Relaxed surfaces of NiCu3Al6 (P3m1)

Miller indices refer to the conventional cell with roughly a = 4.1 Å, c = 10.0 Å. A slab's termination, or an adsorbate's site, needn't be the most stable one. Unless it was free, the lattice is the bulk crystal's, which may come from another functional.

A (11-20) slab (30 Al, 15 Cu and 5 Ni atoms), relaxed in r2SCAN:
50
Lattice="7.0868 0 0 0 9.8293 0 0 0 22.3231" pbc="T T F"
Al 4.715 5.625 6.89
Al 4.755 0.53 7.005
Al 0.034 2.393 7.02
Al 2.356 3.894 7.021
Al 7.051 7.41 6.997
Cu 2.362 1.414 7.105
Cu 0.006 4.919 7.057
Cu 2.342 6.341 7.055
Al 2.272 8.825 7.064
Ni 0.009 0.01 7.187
Al 5.916 3.886 9.041
Al 3.541 7.419 9.034
Al 1.199 0.543 9.129
Al 3.544 2.421 9.054
Cu 3.571 4.901 9.128
Al 1.177 5.655 9.075
Cu 5.871 6.353 9.125
Al 5.918 8.819 9.07
Cu 5.897 1.45 9.15
Ni 3.572 9.826 9.155
Ni 0.017 0.009 11.162
Al 4.743 0.5 11.162
Cu 2.374 1.444 11.162
Al 7.085 2.435 11.162
Al 2.389 3.876 11.162
Cu 0.023 4.902 11.162
Al 4.722 5.644 11.162
Cu 2.337 6.352 11.162
Al 7.068 7.431 11.162
Al 2.383 8.806 11.162
Al 1.199 0.543 13.194
Cu 5.897 1.45 13.173
Cu 3.571 4.901 13.195
Al 1.177 5.655 13.248
Cu 5.871 6.353 13.198
Ni 3.572 9.826 13.168
Al 3.544 2.421 13.27
Al 5.916 3.886 13.282
Al 3.541 7.419 13.289
Al 5.918 8.819 13.253
Ni 0.009 0.01 15.136
Cu 2.362 1.414 15.218
Al 4.755 0.53 15.318
Al 0.034 2.393 15.304
Al 2.356 3.894 15.303
Cu 0.006 4.919 15.266
Cu 2.342 6.341 15.268
Al 7.051 7.41 15.326
Al 2.272 8.825 15.259
Al 4.715 5.625 15.433

A (11-20) slab with H added as an adsorbate (30 Al, 15 Cu, 1 H and 5 Ni atoms), relaxed in r2SCAN with the first 30 atoms held:
51
Lattice="7.0868 0 0 0 9.8293 0 0 0 22.3231" pbc="T T F"
Al 4.715 5.625 5.64
Al 7.051 7.41 5.747
Al 4.755 0.53 5.755
Al 0.034 2.393 5.77
Al 2.356 3.894 5.771
Cu 0.006 4.919 5.807
Cu 2.342 6.341 5.805
Al 2.272 8.825 5.814
Ni 0.009 0.01 5.937
Cu 2.362 1.414 5.855
Al 3.544 2.421 7.804
Al 5.916 3.886 7.791
Al 1.177 5.655 7.825
Al 3.541 7.419 7.784
Al 5.918 8.819 7.82
Al 1.199 0.543 7.879
Cu 5.897 1.45 7.9
Cu 3.571 4.901 7.878
Cu 5.871 6.353 7.875
Ni 3.572 9.826 7.905
Ni 0.017 0.009 9.912
Al 4.743 0.5 9.912
Cu 2.374 1.444 9.912
Al 7.085 2.435 9.912
Al 2.389 3.876 9.912
Cu 0.023 4.902 9.912
Al 4.722 5.644 9.912
Cu 2.337 6.352 9.912
Al 7.068 7.431 9.912
Al 2.383 8.806 9.912
Cu 5.875 6.359 11.945
Ni 3.569 9.82 11.925
Al 1.192 0.526 11.969
Cu 5.89 1.45 11.952
Al 3.517 2.426 12.012
Al 5.907 3.892 12.027
Cu 3.58 4.902 11.954
Al 1.189 5.622 11.99
Al 3.529 7.421 12.047
Al 5.91 8.823 11.972
Ni 7.015 9.827 13.939
Al 4.698 0.57 14.045
Cu 2.382 1.427 13.997
Al 0.111 2.424 13.963
Cu 0.028 4.921 14.02
Cu 2.357 6.348 14.016
Al 0.022 7.39 14.011
Al 2.275 8.843 14.044
Al 2.4 3.903 14.092
Al 4.735 5.632 14.181
H 5.955 9.643 15.098

A (11-20) slab with H added as an adsorbate (30 Al, 15 Cu, 1 H and 5 Ni atoms), relaxed in r2SCAN with the first 30 atoms held:
51
Lattice="7.0868 0 0 0 9.8293 0 0 0 22.3231" pbc="T T F"
Al 4.715 5.625 5.64
Al 7.051 7.41 5.747
Al 4.755 0.53 5.755
Al 0.034 2.393 5.77
Al 2.356 3.894 5.771
Cu 0.006 4.919 5.807
Cu 2.342 6.341 5.805
Al 2.272 8.825 5.814
Ni 0.009 0.01 5.937
Cu 2.362 1.414 5.855
Al 3.544 2.421 7.804
Al 5.916 3.886 7.791
Al 1.177 5.655 7.825
Al 3.541 7.419 7.784
Al 5.918 8.819 7.82
Al 1.199 0.543 7.879
Cu 5.897 1.45 7.9
Cu 3.571 4.901 7.878
Cu 5.871 6.353 7.875
Ni 3.572 9.826 7.905
Ni 0.017 0.009 9.912
Al 4.743 0.5 9.912
Cu 2.374 1.444 9.912
Al 7.085 2.435 9.912
Al 2.389 3.876 9.912
Cu 0.023 4.902 9.912
Al 4.722 5.644 9.912
Cu 2.337 6.352 9.912
Al 7.068 7.431 9.912
Al 2.383 8.806 9.912
Cu 5.9 1.45 11.936
Cu 3.571 4.889 11.937
Al 1.204 0.614 11.952
Al 3.548 2.413 11.992
Al 5.931 3.876 12.04
Al 1.172 5.679 11.994
Cu 5.867 6.348 11.953
Al 3.57 7.4 12.02
Al 5.946 8.815 11.996
Ni 3.579 9.815 11.96
Al 2.191 8.776 13.85
Ni 0.01 9.826 13.882
Cu 2.426 1.409 14.029
Al 2.314 3.902 13.987
Cu 7.084 4.908 14.018
Cu 2.331 6.33 14.016
Al 4.796 0.528 14.063
Al 0.047 2.373 14.098
Al 7.002 7.401 14.118
Al 4.704 5.598 14.178
H 3.638 1.261 15.165

A (11-20) slab with H added as an adsorbate (30 Al, 15 Cu, 1 H and 5 Ni atoms), relaxed in r2SCAN with the first 30 atoms held:
51
Lattice="7.0868 0 0 0 9.8293 0 0 0 22.3231" pbc="T T F"
Al 4.715 5.625 5.64
Al 7.051 7.41 5.747
Al 4.755 0.53 5.755
Al 0.034 2.393 5.77
Al 2.356 3.894 5.771
Cu 0.006 4.919 5.807
Cu 2.342 6.341 5.805
Al 2.272 8.825 5.814
Ni 0.009 0.01 5.937
Cu 2.362 1.414 5.855
Al 3.544 2.421 7.804
Al 5.916 3.886 7.791
Al 1.177 5.655 7.825
Al 3.541 7.419 7.784
Al 5.918 8.819 7.82
Al 1.199 0.543 7.879
Cu 5.897 1.45 7.9
Cu 3.571 4.901 7.878
Cu 5.871 6.353 7.875
Ni 3.572 9.826 7.905
Ni 0.017 0.009 9.912
Al 4.743 0.5 9.912
Cu 2.374 1.444 9.912
Al 7.085 2.435 9.912
Al 2.389 3.876 9.912
Cu 0.023 4.902 9.912
Al 4.722 5.644 9.912
Cu 2.337 6.352 9.912
Al 7.068 7.431 9.912
Al 2.383 8.806 9.912
Al 1.188 0.576 11.932
Cu 5.89 1.442 11.931
Ni 3.574 9.814 11.927
Al 3.554 2.406 12.005
Al 5.95 3.871 12.013
Cu 3.59 4.901 12.006
Al 1.188 5.672 12.016
Cu 5.879 6.351 11.968
Al 3.551 7.413 11.976
Al 5.93 8.814 12.008
Al 2.236 8.826 13.924
Ni 0.004 9.824 13.884
Cu 2.354 1.394 13.964
Al 2.298 3.838 13.962
Cu 0.021 4.895 14.039
Cu 2.409 6.341 14.042
Al 4.75 0.512 14.075
Al 0.007 2.37 14.089
Al 7.061 7.39 14.095
Al 4.774 5.535 14.186
H 3.619 6.509 15.126
